Relaxed point defects in TlTb5Te4 (I4/m)

Each is one defect in a periodic cell, named by the atoms that it adds and removes. Nearby atoms may have rearranged, and its site needn't be the most stable one. Unless it was free, the lattice is the bulk crystal's, which may come from another functional.

One interstitial Ne atom (NeTb35Te28Tl7), relaxed in r2SCAN+rVV10 with the lattice free:
71
Lattice="0 -9.7742 0 9.7742 0 0 -14.6613 14.6613 21.5786" pbc="T T T"
Tb 6.987 -8.795 0.034
Tb 0.912 -6.917 0.001
Te 7.828 -5.82 0.001
Tb 4.892 -4.889 0.014
Te 1.957 -3.957 0.001
Tb 8.873 -2.86 0.001
Tb 2.798 -0.982 0.034
Te 3.864 -7.75 0.093
Te 5.921 -2.027 0.093
Te 0.944 -6.816 3.083
Tb -2.039 -5.853 3.091
Tl 4.892 -4.889 3.096
Tb 2.05 -3.924 3.091
Te -0.933 -2.962 3.083
Tb 5.857 -2.053 3.145
Te 2.964 -0.94 3.085
Tb 0.005 -0.001 3.085
Te 6.82 0.937 3.085
Tb 3.928 2.05 3.145
Tb 4.892 -4.889 6.171
Te 1.936 -3.948 6.164
Tb -0.95 -2.841 6.159
Te -3.939 -1.933 6.196
Tb 2.848 -0.96 6.161
Tl 0.005 -0.001 6.165
Tb -2.837 0.957 6.161
Te 3.949 1.931 6.196
Tb 0.96 2.838 6.159
Te -1.925 3.945 6.164
Te -0.938 -2.956 9.242
Te 2.96 -0.945 9.245
Tb 0.005 -0.001 9.244
Te -2.949 0.942 9.245
Te 0.949 2.953 9.242
Tb -2.038 3.928 9.232
Tl -4.882 4.886 9.244
Tb 2.049 5.844 9.232
Tb -3.924 -2.045 9.256
Tb -5.84 2.042 9.256
Tb -6.929 -0.957 12.328
Tl 0.005 -0.001 12.322
Tb -2.834 0.954 12.328
Te -5.823 1.929 12.324
Tb 0.964 2.841 12.327
Te -1.927 3.942 12.291
Tb -4.882 4.886 12.316
Te -7.837 5.829 12.291
Tb -0.953 6.93 12.327
Te -3.941 7.842 12.324
Tb -2.046 3.921 15.342
Tb -7.717 5.85 15.342
Te -2.955 0.937 15.404
Tb -5.847 2.043 15.396
Te -8.83 2.958 15.403
Tl -4.882 4.886 15.391
Te -0.934 6.814 15.403
Tb -3.917 7.728 15.396
Te -6.809 8.834 15.404
Tb -9.769 9.773 15.402
Te -11.794 3.857 18.394
Te -7.743 5.914 18.394
Tb -8.789 2.791 18.453
Tb -4.882 4.886 18.473
Tb -10.749 6.98 18.453
Te -3.95 7.821 18.487
Tb -6.911 8.866 18.486
Tl -9.769 9.773 18.492
Tb -2.853 10.68 18.486
Te -5.813 11.724 18.487
Ne -9.769 4.886 20.033
Tl -14.656 4.886 21.573
